Relaxed structures from a DFT study of a vacancy of Sb beside a vacancy of Sb in free-standing monolayer antimonene (buckled honeycomb)

They can include metastable forms and reference structures, such as a clean host or a free molecule. Learned potentials proposed many of the starting structures, and made any amorphous part.

A slab (Sb70, charge -2, net moment 2 μB), relaxed in HSE06:
70
Lattice="24.4802 0 0 -12.2401 21.2005 0 0 0 18" pbc="T T F"
Sb 4.004 0.218 8.149
Sb 2.194 3.355 8.134
Sb -2.054 10.536 8.122
Sb 2.028 10.516 8.106
Sb -0.039 14.111 8.059
Sb 4.06 14.089 8.081
Sb -4.144 14.155 8.13
Sb 6.084 17.643 8.1
Sb -2.122 17.697 8.111
Sb 1.991 17.669 8.077
Sb 12.229 0.038 8.187
Sb 16.322 0.016 8.171
Sb 8.121 0.062 8.199
Sb 22.564 3.286 8.206
Sb 18.422 3.498 8.244
Sb 6.201 3.577 8.246
Sb 0.032 6.876 8.175
Sb 4.119 7.002 8.191
Sb 20.422 6.992 8.216
Sb 6.151 10.571 8.194
Sb 18.331 10.585 8.243
Sb 8.178 14.123 8.184
Sb 16.266 14.191 8.235
Sb 10.206 17.729 8.213
Sb -6.272 17.789 8.194
Sb 14.129 17.896 8.229
Sb 8.22 21.169 8.201
Sb 14.322 3.548 8.301
Sb 10.244 3.565 8.315
Sb 8.212 7.088 8.317
Sb 16.334 7.06 8.315
Sb 10.236 10.629 8.314
Sb 14.281 10.617 8.325
Sb 12.243 14.204 8.265
Sb 12.273 7.085 8.361
Sb 2.005 15.29 9.649
Sb -1.987 8.185 9.749
Sb 2.035 8.17 9.735
Sb 4.042 11.747 9.705
Sb -4.053 11.791 9.737
Sb -0.006 11.758 9.672
Sb -2.058 15.315 9.677
Sb 6.069 15.289 9.702
Sb -0.044 18.827 9.702
Sb 4.036 18.811 9.695
Sb -4.144 18.876 9.748
Sb 22.522 0.959 9.837
Sb 14.292 1.136 9.817
Sb 18.402 1.115 9.8
Sb 6.06 1.206 9.795
Sb 10.199 1.157 9.833
Sb 0.15 4.48 9.755
Sb 4.071 4.644 9.785
Sb 20.553 4.589 9.79
Sb 6.101 8.25 9.834
Sb 8.131 11.806 9.83
Sb -6.142 15.384 9.765
Sb 10.166 15.377 9.816
Sb 14.252 15.503 9.813
Sb 8.082 18.801 9.757
Sb -8.284 19.09 9.777
Sb 8.196 4.73 9.912
Sb 12.29 4.706 9.932
Sb 16.404 4.68 9.884
Sb 18.426 8.222 9.852
Sb 10.223 8.286 9.937
Sb 14.323 8.266 9.941
Sb 16.336 11.842 9.863
Sb 12.257 11.863 9.901
Sb 12.089 19.023 9.853

A slab (Sb70), relaxed in HSE06:
70
Lattice="24.4802 0 0 -12.2401 21.2005 0 0 0 18" pbc="T T F"
Sb 18.467 3.422 8.147
Sb 16.394 7.05 8.145
Sb 14.306 10.667 8.137
Sb 3.961 14.018 8.148
Sb 12.198 14.278 8.13
Sb 5.925 17.554 8.073
Sb 12.219 0.012 8.207
Sb 8.161 0.069 8.216
Sb 3.977 0.537 8.174
Sb -1.74 3.031 8.195
Sb 2.454 3.175 8.178
Sb 14.38 3.531 8.204
Sb 6.378 3.682 8.249
Sb -3.938 6.868 8.189
Sb 4.14 7.03 8.22
Sb 12.322 7.112 8.23
Sb 1.977 10.459 8.248
Sb -6.099 10.608 8.183
Sb 6.12 10.573 8.203
Sb 10.249 10.683 8.194
Sb -0.119 14.062 8.231
Sb 8.11 14.14 8.158
Sb -8.258 14.352 8.175
Sb 1.883 17.62 8.15
Sb -2.191 17.682 8.243
Sb 10.047 17.712 8.192
Sb -10.484 18.177 8.183
Sb 8.123 21.046 8.201
Sb 4.063 21.153 8.169
Sb 10.325 3.605 8.272
Sb 0.143 6.704 8.313
Sb 8.285 7.136 8.27
Sb -2.028 10.47 8.276
Sb -4.184 14.205 8.27
Sb -6.361 17.971 8.302
Sb 20.64 4.404 9.716
Sb 18.462 8.17 9.74
Sb 16.307 11.903 9.732
Sb 5.994 15.237 9.724
Sb 14.135 15.669 9.7
Sb 3.955 18.768 9.729
Sb 22.542 0.636 9.847
Sb 18.358 1.105 9.795
Sb 10.219 1.224 9.837
Sb 14.3 1.162 9.797
Sb 6.16 1.331 9.813
Sb 0.285 4.2 9.836
Sb 4.235 4.666 9.817
Sb 16.469 4.694 9.763
Sb 12.397 4.757 9.849
Sb -1.941 8.025 9.837
Sb 6.171 8.237 9.836
Sb 14.397 8.312 9.768
Sb 10.319 8.358 9.845
Sb 4.033 11.692 9.798
Sb -4.1 11.766 9.826
Sb 8.16 11.802 9.787
Sb 12.301 11.915 9.75
Sb 1.959 15.263 9.765
Sb 10.139 15.342 9.781
Sb -6.261 15.505 9.826
Sb 7.9 18.691 9.759
Sb -0.098 18.843 9.799
Sb 11.824 19.198 9.839
Sb -8.46 19.343 9.826
Sb 8.357 4.824 9.927
Sb 2.084 8.099 9.873
Sb -0.023 11.709 9.863
Sb -2.111 15.324 9.859
Sb -4.184 18.953 9.865

A slab (Sb70, charge -1, net moment 1 μB), relaxed in HSE06:
70
Lattice="24.4802 0 0 -12.2401 21.2005 0 0 0 18" pbc="T T F"
Sb -0.076 14.092 8.046
Sb 4.019 14.051 8.046
Sb 1.936 17.656 8.048
Sb -2.057 10.506 8.116
Sb 2.006 10.47 8.11
Sb -4.171 14.17 8.12
Sb 6 17.598 8.05
Sb -2.17 17.705 8.122
Sb 4.105 21.188 8.15
Sb 12.23 0.032 8.169
Sb -1.779 3.141 8.197
Sb 14.343 3.539 8.221
Sb 18.44 3.458 8.162
Sb 0.061 6.802 8.229
Sb -3.982 6.917 8.17
Sb 4.136 6.994 8.238
Sb 16.36 7.054 8.178
Sb 6.144 10.577 8.163
Sb 14.286 10.644 8.182
Sb 18.353 10.598 8.163
Sb 10.235 10.653 8.227
Sb 8.161 14.161 8.156
Sb 12.212 14.24 8.167
Sb -8.241 14.295 8.17
Sb 10.123 17.739 8.204
Sb -6.317 17.856 8.237
Sb -10.41 18.09 8.194
Sb 8.185 21.098 8.204
Sb 8.126 0.086 8.253
Sb 4.022 0.321 8.263
Sb 2.286 3.316 8.262
Sb 6.248 3.605 8.341
Sb 10.263 3.58 8.306
Sb 8.234 7.098 8.302
Sb 12.289 7.096 8.264
Sb 1.979 15.276 9.622
Sb 20.602 4.474 9.719
Sb 18.442 8.189 9.745
Sb -0.02 11.74 9.671
Sb 4.025 11.723 9.691
Sb -4.069 11.786 9.713
Sb 16.312 11.879 9.746
Sb -2.082 15.312 9.678
Sb 6.017 15.262 9.674
Sb 14.174 15.608 9.717
Sb -0.072 18.826 9.699
Sb 3.986 18.783 9.673
Sb 22.615 0.719 9.809
Sb 14.313 1.147 9.776
Sb 18.392 1.126 9.792
Sb 10.24 1.182 9.846
Sb 0.175 4.405 9.837
Sb 16.431 4.694 9.784
Sb -1.98 8.149 9.756
Sb 2.042 8.149 9.781
Sb 6.139 8.275 9.835
Sb 14.362 8.292 9.807
Sb 8.146 11.819 9.78
Sb 12.279 11.883 9.791
Sb -6.176 15.412 9.761
Sb 10.17 15.366 9.797
Sb 7.968 18.735 9.751
Sb -4.162 18.894 9.795
Sb -8.341 19.151 9.839
Sb 11.932 19.226 9.807
Sb 6.115 1.245 9.907
Sb 4.134 4.676 9.898
Sb 12.344 4.735 9.869
Sb 10.271 8.322 9.871
Sb 8.273 4.778 9.954

A slab (Sb70, charge -1, net moment 1 μB), relaxed in HSE06:
70
Lattice="24.4802 0 0 -12.2401 21.2005 0 0 0 18" pbc="T T F"
Sb 4.01 14.06 8.124
Sb 1.937 17.648 8.131
Sb 5.996 17.597 8.08
Sb 10.129 17.722 8.148
Sb 12.222 0.021 8.203
Sb 8.121 0.06 8.238
Sb -1.814 3.194 8.168
Sb 14.346 3.536 8.231
Sb 18.44 3.465 8.165
Sb -3.994 6.943 8.189
Sb 4.111 7.004 8.224
Sb 16.365 7.058 8.2
Sb -2.043 10.511 8.197
Sb 2.002 10.491 8.184
Sb 6.13 10.579 8.186
Sb 14.293 10.643 8.198
Sb 18.356 10.6 8.201
Sb 10.236 10.657 8.22
Sb -0.075 14.093 8.157
Sb 8.148 14.145 8.165
Sb -4.161 14.176 8.199
Sb 12.222 14.238 8.16
Sb -8.227 14.271 8.186
Sb -2.156 17.691 8.195
Sb -10.376 18.038 8.167
Sb 8.171 21.107 8.151
Sb 4.08 21.184 8.173
Sb 3.957 0.37 8.276
Sb 2.297 3.232 8.28
Sb 6.258 3.614 8.297
Sb 10.269 3.58 8.283
Sb 0.078 6.802 8.262
Sb 8.235 7.105 8.272
Sb 12.291 7.095 8.258
Sb -6.307 17.863 8.263
Sb 22.594 0.768 9.732
Sb 20.592 4.498 9.726
Sb 1.985 15.279 9.723
Sb 6.038 15.269 9.717
Sb 14.189 15.587 9.722
Sb 4.002 18.794 9.722
Sb 8.005 18.752 9.72
Sb 11.965 19.184 9.731
Sb 18.399 1.121 9.777
Sb 10.205 1.194 9.839
Sb 14.3 1.158 9.804
Sb 0.17 4.372 9.836
Sb 16.433 4.69 9.795
Sb -1.979 8.122 9.798
Sb 2.053 8.145 9.821
Sb 6.134 8.248 9.822
Sb 18.438 8.196 9.779
Sb 14.353 8.288 9.818
Sb -0.017 11.735 9.773
Sb 4.04 11.721 9.755
Sb -4.08 11.777 9.779
Sb 8.152 11.807 9.792
Sb 12.276 11.886 9.79
Sb 16.313 11.871 9.778
Sb -2.088 15.316 9.778
Sb -6.2 15.423 9.799
Sb 10.172 15.373 9.772
Sb -0.071 18.839 9.768
Sb -4.163 18.904 9.832
Sb -8.364 19.162 9.837
Sb 6.109 1.261 9.872
Sb 4.143 4.668 9.864
Sb 12.338 4.735 9.863
Sb 8.275 4.783 9.92
Sb 10.267 8.32 9.855

A slab (Sb70, charge -1, net moment 1 μB), relaxed in HSE06:
70
Lattice="24.4802 0 0 -12.2401 21.2005 0 0 0 18" pbc="T T F"
Sb 6.002 17.599 7.995
Sb 4.009 14.046 8.071
Sb -0.085 14.085 8.136
Sb 8.15 14.118 8.114
Sb 1.931 17.649 8.078
Sb 10.147 17.72 8.081
Sb 8.176 21.13 8.088
Sb 4.062 21.198 8.13
Sb 12.209 0.035 8.214
Sb -1.827 3.209 8.164
Sb 18.44 3.48 8.176
Sb -4.006 6.952 8.216
Sb -2.042 10.5 8.217
Sb 1.998 10.478 8.187
Sb 6.132 10.553 8.199
Sb 18.354 10.596 8.24
Sb -4.167 14.185 8.216
Sb 12.236 14.229 8.162
Sb -8.221 14.255 8.21
Sb -2.163 17.696 8.193
Sb -10.373 18.014 8.166
Sb 8.118 0.068 8.273
Sb 3.937 0.419 8.285
Sb 2.332 3.196 8.283
Sb 14.346 3.549 8.28
Sb 0.093 6.781 8.291
Sb 4.116 6.995 8.264
Sb 12.294 7.095 8.349
Sb 16.362 7.061 8.269
Sb 10.245 10.644 8.265
Sb 14.296 10.635 8.261
Sb -6.319 17.892 8.292
Sb 6.286 3.626 8.353
Sb 10.277 3.589 8.36
Sb 8.247 7.1 8.353
Sb 6.041 15.277 9.641
Sb 8.014 18.758 9.633
Sb 22.554 0.796 9.716
Sb 18.401 1.101 9.736
Sb 20.595 4.502 9.74
Sb 4.039 11.731 9.737
Sb 1.993 15.281 9.672
Sb 10.154 15.383 9.721
Sb 14.196 15.58 9.735
Sb -0.057 18.831 9.747
Sb 4.014 18.788 9.65
Sb 11.966 19.128 9.719
Sb 14.307 1.142 9.809
Sb 0.181 4.327 9.844
Sb 16.447 4.68 9.843
Sb -1.972 8.106 9.819
Sb 2.053 8.147 9.848
Sb 18.447 8.203 9.829
Sb -0.012 11.741 9.772
Sb -4.075 11.783 9.8
Sb 8.141 11.817 9.792
Sb 12.273 11.902 9.828
Sb 16.324 11.874 9.823
Sb -2.077 15.32 9.774
Sb -6.208 15.438 9.818
Sb -8.401 19.191 9.847
Sb 10.205 1.182 9.883
Sb 6.1 1.261 9.905
Sb 4.142 4.652 9.898
Sb 12.352 4.727 9.944
Sb 6.127 8.246 9.872
Sb 10.269 8.333 9.935
Sb 14.361 8.292 9.899
Sb -4.158 18.904 9.854
Sb 8.285 4.783 10.005

A slab (Sb70, charge -2, net moment 2 μB), relaxed in HSE06:
70
Lattice="24.4802 0 0 -12.2401 21.2005 0 0 0 18" pbc="T T F"
Sb -0.041 14.109 7.983
Sb 4.068 14.088 8.013
Sb 1.994 17.679 8.012
Sb 4.003 0.219 8.141
Sb 2.191 3.357 8.14
Sb -2.063 10.528 8.095
Sb 2.03 10.509 8.054
Sb -4.154 14.148 8.095
Sb -2.125 17.703 8.054
Sb 6.092 17.65 8.06
Sb 16.324 0.031 8.164
Sb 8.124 0.071 8.184
Sb 12.23 0.055 8.174
Sb 22.558 3.287 8.235
Sb 0.027 6.872 8.168
Sb 4.124 6.998 8.185
Sb 6.162 10.563 8.176
Sb 8.189 14.119 8.166
Sb 10.211 17.731 8.214
Sb -6.276 17.786 8.168
Sb 14.127 17.89 8.236
Sb 8.222 21.178 8.215
Sb 18.419 3.507 8.29
Sb 6.205 3.583 8.258
Sb 20.412 6.989 8.252
Sb 18.321 10.577 8.275
Sb 12.247 14.197 8.292
Sb 16.259 14.181 8.253
Sb 10.248 3.574 8.352
Sb 14.323 3.56 8.351
Sb 8.219 7.087 8.353
Sb 12.275 7.087 8.432
Sb 16.33 7.062 8.387
Sb 10.244 10.623 8.352
Sb 14.28 10.611 8.388
Sb 0 11.767 9.612
Sb -2.05 15.316 9.612
Sb 2.004 15.291 9.57
Sb -1.978 8.196 9.747
Sb 2.033 8.181 9.71
Sb -4.041 11.8 9.724
Sb 4.036 11.755 9.651
Sb 6.061 15.29 9.652
Sb -6.131 15.388 9.747
Sb -0.042 18.818 9.65
Sb 4.032 18.804 9.651
Sb 8.075 18.795 9.746
Sb -4.138 18.87 9.71
Sb 10.198 1.145 9.837
Sb 14.292 1.124 9.826
Sb 18.397 1.106 9.818
Sb 6.06 1.199 9.789
Sb 0.154 4.488 9.765
Sb 4.068 4.647 9.789
Sb 20.557 4.591 9.832
Sb 6.091 8.257 9.838
Sb 8.118 11.814 9.829
Sb 10.157 15.379 9.818
Sb 14.255 15.507 9.832
Sb -8.276 19.089 9.765
Sb 22.517 0.959 9.863
Sb 8.188 4.727 9.945
Sb 16.406 4.675 9.946
Sb 18.435 8.228 9.904
Sb 16.344 11.849 9.904
Sb 12.251 11.869 9.947
Sb 12.09 19.021 9.862
Sb 12.287 4.699 9.99
Sb 10.213 8.29 9.991
Sb 14.322 8.268 10.017

A slab (Sb70, charge -2), relaxed in HSE06:
70
Lattice="24.4802 0 0 -12.2401 21.2005 0 0 0 18" pbc="T T F"
Sb 6.086 17.649 7.926
Sb 20.491 0.007 8.038
Sb -0.051 14.106 7.968
Sb 4.065 14.077 7.959
Sb 1.983 17.685 7.969
Sb 10.252 17.744 8.028
Sb 16.318 0.045 8.109
Sb -2.064 10.517 8.105
Sb 2.028 10.485 8.072
Sb 8.199 14.111 8.093
Sb -4.162 14.152 8.108
Sb -2.144 17.716 8.087
Sb 12.208 0.062 8.199
Sb -1.88 3.336 8.159
Sb 18.407 3.524 8.223
Sb 0.035 6.855 8.249
Sb 20.417 7.014 8.24
Sb 6.159 10.54 8.178
Sb 12.257 14.176 8.21
Sb 16.286 14.172 8.235
Sb -10.288 17.901 8.15
Sb 8.07 0.075 8.305
Sb 3.943 0.237 8.331
Sb 2.178 3.292 8.331
Sb 4.1 6.95 8.289
Sb 18.322 10.575 8.292
Sb -6.282 17.801 8.254
Sb 6.175 3.562 8.444
Sb 10.224 3.572 8.444
Sb 14.307 3.562 8.371
Sb 8.208 7.063 8.434
Sb 16.325 7.065 8.406
Sb 10.241 10.607 8.356
Sb 14.284 10.603 8.401
Sb 12.268 7.081 8.486
Sb 2.015 15.294 9.525
Sb 0 11.771 9.611
Sb 4.039 11.768 9.634
Sb -2.045 15.311 9.618
Sb 6.074 15.312 9.558
Sb 4.062 18.802 9.567
Sb 8.111 18.813 9.554
Sb 22.572 0.941 9.681
Sb 18.449 1.1 9.711
Sb -4.038 11.8 9.732
Sb 10.178 15.426 9.697
Sb -0.027 18.812 9.651
Sb 12.104 19.079 9.671
Sb 14.312 1.11 9.823
Sb 20.561 4.574 9.765
Sb -2.003 8.2 9.78
Sb 2.025 8.196 9.784
Sb 8.117 11.838 9.804
Sb -6.14 15.362 9.781
Sb 14.241 15.516 9.756
Sb -4.131 18.854 9.798
Sb 10.2 1.131 9.908
Sb 0.091 4.47 9.855
Sb 16.422 4.66 9.937
Sb 18.442 8.223 9.917
Sb 6.08 8.269 9.89
Sb 12.246 11.89 9.926
Sb 16.344 11.858 9.914
Sb -8.326 19.04 9.853
Sb 6.027 1.175 9.971
Sb 4.032 4.636 9.964
Sb 12.296 4.693 10.047
Sb 10.21 8.303 10.038
Sb 14.328 8.273 10.049
Sb 8.195 4.733 10.074

A slab (Sb70), relaxed in rev-vdW-DF2:
70
Lattice="24.5874 0 0 -12.2937 21.2933 0 0 0 18" pbc="T T F"
Sb 3.972 0.51 8.149
Sb 2.429 3.183 8.144
Sb 3.993 14.096 8.109
Sb 12.254 14.331 8.147
Sb 5.968 17.645 8.083
Sb 1.906 17.709 8.12
Sb 12.279 0.019 8.189
Sb 8.197 0.065 8.174
Sb -1.767 3.08 8.156
Sb 18.534 3.448 8.153
Sb 14.439 3.553 8.221
Sb 6.396 3.691 8.19
Sb 0.131 6.753 8.249
Sb -3.974 6.912 8.167
Sb 4.155 7.065 8.152
Sb 12.375 7.144 8.249
Sb 16.454 7.085 8.168
Sb 8.326 7.17 8.239
Sb -2.043 10.527 8.217
Sb 1.991 10.518 8.174
Sb 6.156 10.627 8.162
Sb -6.137 10.654 8.174
Sb 10.298 10.728 8.202
Sb 14.363 10.709 8.163
Sb -0.111 14.135 8.168
Sb 8.157 14.21 8.159
Sb -4.201 14.266 8.224
Sb -8.294 14.399 8.169
Sb -2.192 17.763 8.193
Sb 10.1 17.79 8.201
Sb -10.508 18.224 8.16
Sb 8.162 21.148 8.206
Sb 4.086 21.255 8.176
Sb 10.374 3.621 8.253
Sb -6.379 18.034 8.262
Sb 20.725 4.445 9.735
Sb 6.021 15.304 9.749
Sb 14.21 15.725 9.736
Sb 22.667 0.675 9.842
Sb 18.443 1.12 9.836
Sb 10.253 1.224 9.842
Sb 14.358 1.166 9.834
Sb 6.178 1.332 9.795
Sb 0.266 4.254 9.826
Sb 4.241 4.691 9.785
Sb 16.536 4.718 9.817
Sb -1.948 8.08 9.82
Sb 2.091 8.149 9.831
Sb 18.544 8.215 9.774
Sb 6.186 8.271 9.817
Sb 14.453 8.347 9.83
Sb 4.048 11.747 9.776
Sb -4.108 11.824 9.821
Sb -0.018 11.768 9.826
Sb 8.187 11.852 9.81
Sb 12.35 11.962 9.806
Sb 16.384 11.953 9.774
Sb 1.969 15.331 9.752
Sb -2.112 15.392 9.836
Sb 10.189 15.411 9.827
Sb -6.273 15.566 9.829
Sb 7.95 18.785 9.807
Sb -0.097 18.923 9.797
Sb 3.971 18.854 9.759
Sb 11.915 19.293 9.841
Sb -8.48 19.399 9.835
Sb 8.371 4.837 9.917
Sb 12.435 4.773 9.892
Sb 10.348 8.388 9.88
Sb -4.195 19.029 9.854

A slab (Sb70, charge -1, net moment 1 μB), relaxed in rev-vdW-DF2:
70
Lattice="24.5874 0 0 -12.2937 21.2933 0 0 0 18" pbc="T T F"
Sb 2.019 10.542 8.132
Sb 4.049 14.125 8.09
Sb -0.069 14.155 8.09
Sb 1.963 17.732 8.081
Sb 6.048 17.684 8.083
Sb -2.157 17.769 8.128
Sb 12.281 0.028 8.163
Sb 8.158 0.057 8.165
Sb 3.931 0.367 8.226
Sb -1.849 3.239 8.156
Sb 2.281 3.222 8.228
Sb 18.512 3.489 8.184
Sb 6.287 3.63 8.225
Sb 14.409 3.56 8.244
Sb 0.073 6.838 8.22
Sb -4.032 6.984 8.189
Sb 4.128 7.035 8.17
Sb 16.427 7.091 8.245
Sb -2.054 10.556 8.156
Sb 6.166 10.621 8.174
Sb 18.427 10.641 8.21
Sb -4.18 14.237 8.155
Sb 8.194 14.204 8.181
Sb 12.276 14.287 8.201
Sb 16.323 14.309 8.192
Sb 10.189 17.8 8.176
Sb -6.333 17.937 8.216
Sb -10.416 18.071 8.152
Sb 8.221 21.214 8.163
Sb 4.105 21.284 8.165
Sb 10.323 3.601 8.256
Sb 8.28 7.14 8.262
Sb 12.346 7.13 8.301
Sb 10.288 10.7 8.258
Sb 14.353 10.682 8.253
Sb -0.012 11.794 9.749
Sb 1.994 15.347 9.698
Sb 6.063 15.338 9.745
Sb -2.085 15.387 9.747
Sb -0.068 18.916 9.744
Sb 4.019 18.875 9.735
Sb 22.704 0.818 9.76
Sb 18.48 1.126 9.817
Sb 10.238 1.19 9.821
Sb 14.356 1.154 9.824
Sb 6.124 1.258 9.822
Sb 0.169 4.402 9.836
Sb 20.673 4.539 9.769
Sb 4.152 4.67 9.825
Sb -1.983 8.165 9.802
Sb 2.063 8.186 9.802
Sb 18.522 8.24 9.837
Sb 6.148 8.268 9.829
Sb -4.086 11.837 9.784
Sb 4.054 11.775 9.754
Sb 8.177 11.853 9.838
Sb 16.398 11.921 9.842
Sb 10.215 15.44 9.836
Sb -6.215 15.496 9.801
Sb 14.27 15.639 9.775
Sb 8.054 18.85 9.77
Sb -4.172 18.988 9.799
Sb -8.398 19.239 9.829
Sb 12.064 19.255 9.762
Sb 12.38 4.741 9.911
Sb 16.5 4.705 9.86
Sb 8.296 4.787 9.914
Sb 10.296 8.348 9.919
Sb 14.413 8.319 9.908
Sb 12.327 11.935 9.875

A slab (Sb70, charge -2), relaxed in rev-vdW-DF2:
70
Lattice="24.5874 0 0 -12.2937 21.2933 0 0 0 18" pbc="T T F"
Sb 6.095 17.713 7.922
Sb 4.072 14.133 7.982
Sb -0.055 14.165 7.996
Sb 1.983 17.757 7.982
Sb 10.286 17.825 7.993
Sb 8.294 21.291 8.006
Sb 16.39 0.035 8.082
Sb -1.862 3.351 8.132
Sb 2.038 10.53 8.107
Sb -2.064 10.562 8.11
Sb -4.179 14.224 8.107
Sb 8.222 14.174 8.078
Sb 12.305 14.245 8.149
Sb -2.157 17.795 8.104
Sb -10.33 17.992 8.107
Sb 12.258 0.061 8.179
Sb 18.499 3.532 8.161
Sb -4.061 7.049 8.199
Sb 6.181 10.585 8.179
Sb -8.221 14.245 8.189
Sb 8.096 0.072 8.301
Sb 3.964 0.243 8.324
Sb 2.195 3.306 8.35
Sb 14.374 3.57 8.307
Sb 0.052 6.886 8.27
Sb 4.111 6.978 8.308
Sb 16.406 7.095 8.329
Sb 18.408 10.625 8.251
Sb 10.279 10.659 8.304
Sb 14.35 10.655 8.325
Sb -6.312 17.892 8.257
Sb 6.204 3.584 8.439
Sb 10.268 3.586 8.4
Sb 8.243 7.099 8.4
Sb 12.327 7.114 8.411
Sb 2.018 15.362 9.584
Sb 6.101 15.375 9.598
Sb 4.075 18.889 9.599
Sb 8.139 18.89 9.565
Sb 22.675 0.938 9.683
Sb 18.54 1.11 9.703
Sb 20.656 4.583 9.748
Sb -0.006 11.822 9.672
Sb 4.066 11.817 9.692
Sb -4.063 11.851 9.749
Sb -2.061 15.38 9.67
Sb 10.232 15.496 9.693
Sb 14.293 15.589 9.733
Sb -0.029 18.906 9.691
Sb 12.149 19.17 9.658
Sb 14.379 1.123 9.82
Sb -2.023 8.232 9.813
Sb 8.164 11.89 9.818
Sb -6.181 15.425 9.804
Sb -4.153 18.942 9.842
Sb 10.248 1.148 9.918
Sb 0.088 4.486 9.9
Sb 16.501 4.682 9.896
Sb 2.04 8.233 9.851
Sb 6.123 8.302 9.92
Sb 18.523 8.252 9.894
Sb 12.306 11.945 9.891
Sb 16.408 11.913 9.89
Sb -8.38 19.124 9.875
Sb 6.051 1.185 10.001
Sb 4.059 4.652 10.012
Sb 12.361 4.72 10.015
Sb 10.272 8.343 10.014
Sb 14.399 8.311 10.001
Sb 8.25 4.763 10.078
